Relaxed structures: Mg2CdI6

In Mg2CdI6, every Cd atom was replaced by Ca or Zn. Each began in the structure of Mg2CdI6, and the atoms and the lattice relaxed within its symmetry.

Mg2CdI6 (C2/m), relaxed in rVV10 (our DFT code):
{"group": "C2/m", "cell": {"a": 18.348, "b": 4.233, "c": 8.431, "beta": 102.73}, "sites": [["Cd", "2a", 0, 0, 0], ["I", "4i", 0.002, 0.5, 0.2574], ["I", "4i", 0.1675, 0, 0.5808], ["I", "4i", 0.1696, 0, 0.0898], ["Mg", "4i", 0.1674, 0.5, 0.3346]]}

Mg2CdI6 (C2/m), relaxed in LDA (VASP):
{"group": "C2/m", "cell": {"a": 17.923, "b": 4.115, "c": 8.238, "beta": 103.28}, "sites": [["Cd", "2a", 0, 0, 0], ["I", "4i", 0.0018, 0.5, 0.2551], ["I", "4i", 0.1673, 0, 0.5808], ["I", "4i", 0.1689, 0, 0.0889], ["Mg", "4i", 0.1674, 0.5, 0.3343]]}

Mg2CdI6 (C2/m), relaxed in r2SCAN+D4 (our DFT code):
{"group": "C2/m", "cell": {"a": 18.508, "b": 4.198, "c": 8.52, "beta": 104.33}, "sites": [["Cd", "2a", 0, 0, 0], ["I", "4i", 0.0038, 0.5, 0.2514], ["I", "4i", 0.1672, 0, 0.0935], ["I", "4i", 0.1694, 0, 0.576], ["Mg", "4i", 0.1674, 0.5, 0.3343]]}

Mg2CdI6 (C2/m), relaxed in vdW-DF-C09 (SIESTA):
{"group": "C2/m", "cell": {"a": 18.117, "b": 4.165, "c": 8.322, "beta": 103.16}, "sites": [["Cd", "2a", 0, 0, 0], ["I", "4i", 0.0006, 0.5, 0.2565], ["I", "4i", 0.1666, 0, 0.5831], ["I", "4i", 0.1692, 0, 0.0861], ["Mg", "4i", 0.1669, 0.5, 0.334]]}

Mg2CaI6 (C2/m), relaxed in HSE06+D3 (VASP):
{"group": "C2/m", "cell": {"a": 18.739, "b": 4.259, "c": 8.788, "beta": 104.32}, "sites": [["Ca", "2a", 0, 0, 0], ["I", "4i", 0.0076, 0.5, 0.26], ["I", "4i", 0.1707, 0, 0.5698], ["I", "4i", 0.1718, 0, 0.1082], ["Mg", "4i", 0.1692, 0.5, 0.3383]]}

Mg2CaI6 (C2/m), relaxed in rVV10 (our DFT code):
{"group": "C2/m", "cell": {"a": 18.408, "b": 4.282, "c": 8.568, "beta": 102.14}, "sites": [["Ca", "2a", 0, 0, 0], ["I", "4i", 0.0033, 0.5, 0.2649], ["I", "4i", 0.1677, 0, 0.5782], ["I", "4i", 0.1736, 0, 0.0982], ["Mg", "4i", 0.1684, 0.5, 0.3374]]}

Mg2CaI6 (C2/m), relaxed in r2SCAN+D3(BJ) (our DFT code):
{"group": "C2/m", "cell": {"a": 18.488, "b": 4.249, "c": 8.62, "beta": 103.16}, "sites": [["Ca", "2a", 0, 0, 0], ["I", "4i", 0.0054, 0.5, 0.2627], ["I", "4i", 0.1692, 0, 0.5745], ["I", "4i", 0.1725, 0, 0.1025], ["Mg", "4i", 0.1687, 0.5, 0.3378]]}

Mg2CaI6 (C2/m), relaxed in LDA (VASP):
{"group": "C2/m", "cell": {"a": 17.995, "b": 4.163, "c": 8.396, "beta": 102.59}, "sites": [["Ca", "2a", 0, 0, 0], ["I", "4i", 0.0033, 0.5, 0.2651], ["I", "4i", 0.1676, 0, 0.5776], ["I", "4i", 0.1738, 0, 0.0992], ["Mg", "4i", 0.1683, 0.5, 0.3375]]}

Mg2CaI6 (C2/m), relaxed in r2SCAN+D4 (our DFT code):
{"group": "C2/m", "cell": {"a": 18.602, "b": 4.261, "c": 8.679, "beta": 103.49}, "sites": [["Ca", "2a", 0, 0, 0], ["I", "4i", 0.006, 0.5, 0.2615], ["I", "4i", 0.1697, 0, 0.5732], ["I", "4i", 0.172, 0, 0.1037], ["Mg", "4i", 0.1688, 0.5, 0.3378]]}

Mg2ZnI6 (C2/m), relaxed in rVV10 (our DFT code):
{"group": "C2/m", "cell": {"a": 18.163, "b": 4.163, "c": 8.353, "beta": 103.36}, "sites": [["I", "4i", 0, 0.5, 0.7572], ["I", "4i", 0.1646, 0, 0.0825], ["I", "4i", 0.1664, 0, 0.5818], ["Mg", "4i", 0.1665, 0.5, 0.332], ["Zn", "2a", 0, 0, 0]]}

Mg2ZnI6 (C2/m), relaxed in r2SCAN+D3(BJ) (our DFT code):
{"group": "C2/m", "cell": {"a": 18.182, "b": 4.113, "c": 8.383, "beta": 104.61}, "sites": [["I", "4i", 0.0011, 0.5, 0.2376], ["I", "4i", 0.1624, 0, 0.0851], ["I", "4i", 0.1678, 0, 0.5789], ["Mg", "4i", 0.1663, 0.5, 0.3321], ["Zn", "2a", 0, 0, 0]]}

Mg2ZnI6 (C2/m), relaxed in LDA (VASP):
{"group": "C2/m", "cell": {"a": 17.716, "b": 4.039, "c": 8.18, "beta": 103.93}, "sites": [["I", "4i", 0.0003, 0.5, 0.7612], ["I", "4i", 0.1635, 0, 0.0816], ["I", "4i", 0.1661, 0, 0.5819], ["Mg", "4i", 0.1666, 0.5, 0.3321], ["Zn", "2a", 0, 0, 0]]}

Mg2ZnI6 (C2/m), relaxed in r2SCAN+D4 (our DFT code):
{"group": "C2/m", "cell": {"a": 18.3, "b": 4.123, "c": 8.442, "beta": 104.98}, "sites": [["I", "4i", 0.0015, 0.5, 0.2363], ["I", "4i", 0.1619, 0, 0.0864], ["I", "4i", 0.1684, 0, 0.5778], ["Mg", "4i", 0.1663, 0.5, 0.3322], ["Zn", "2a", 0, 0, 0]]}

Mg2ZnI6 (C2/m), relaxed in vdW-DF-C09 (SIESTA):
{"group": "C2/m", "cell": {"a": 17.904, "b": 4.098, "c": 8.25, "beta": 103.58}, "sites": [["I", "4i", 0.001, 0.5, 0.7581], ["I", "4i", 0.1646, 0, 0.0797], ["I", "4i", 0.1653, 0, 0.5842], ["Mg", "4i", 0.1666, 0.5, 0.3324], ["Zn", "2a", 0, 0, 0]]}

Mg2ZnI6 (C2/m), held on the lattice of Mg2CdI6, relaxed in HSE06+D3 (VASP):
{"group": "C2/m", "cell": {"a": 18.667, "b": 4.194, "c": 8.616, "beta": 105.27}, "sites": [["I", "4i", 0.0034, 0.5, 0.2318], ["I", "4i", 0.1596, 0, 0.0919], ["I", "4i", 0.1707, 0, 0.5724], ["Mg", "4i", 0.166, 0.5, 0.3323], ["Zn", "2a", 0, 0, 0]]}

Mg2ZnI6 (C2/m), held on the lattice of Mg2CdI6, relaxed in rVV10 (our DFT code):
{"group": "C2/m", "cell": {"a": 18.349, "b": 4.233, "c": 8.431, "beta": 102.73}, "sites": [["I", "4i", 0.0006, 0.5, 0.2407], ["I", "4i", 0.1635, 0, 0.0844], ["I", "4i", 0.1674, 0, 0.5797], ["Mg", "4i", 0.1662, 0.5, 0.332], ["Zn", "2a", 0, 0, 0]]}

Mg2ZnI6 (C2/m), held on the lattice of Mg2CdI6, relaxed in r2SCAN+D3(BJ) (our DFT code):
{"group": "C2/m", "cell": {"a": 18.395, "b": 4.188, "c": 8.463, "beta": 103.98}, "sites": [["I", "4i", 0.0017, 0.5, 0.2353], ["I", "4i", 0.161, 0, 0.0871], ["I", "4i", 0.169, 0, 0.5768], ["Mg", "4i", 0.166, 0.5, 0.3321], ["Zn", "2a", 0, 0, 0]]}

Mg2ZnI6 (C2/m), held on the lattice of Mg2CdI6, relaxed in LDA (VASP):
{"group": "C2/m", "cell": {"a": 17.924, "b": 4.115, "c": 8.239, "beta": 103.29}, "sites": [["I", "4i", 0.0004, 0.5, 0.2368], ["I", "4i", 0.1618, 0, 0.0832], ["I", "4i", 0.1675, 0, 0.5802], ["Mg", "4i", 0.1661, 0.5, 0.332], ["Zn", "2a", 0, 0, 0]]}

Mg2ZnI6 (C2/m), held on the lattice of Mg2CdI6, relaxed in r2SCAN+D4 (our DFT code):
{"group": "C2/m", "cell": {"a": 18.51, "b": 4.199, "c": 8.52, "beta": 104.33}, "sites": [["I", "4i", 0.0022, 0.5, 0.2341], ["I", "4i", 0.1604, 0, 0.0883], ["I", "4i", 0.1695, 0, 0.5757], ["Mg", "4i", 0.1659, 0.5, 0.3322], ["Zn", "2a", 0, 0, 0]]}
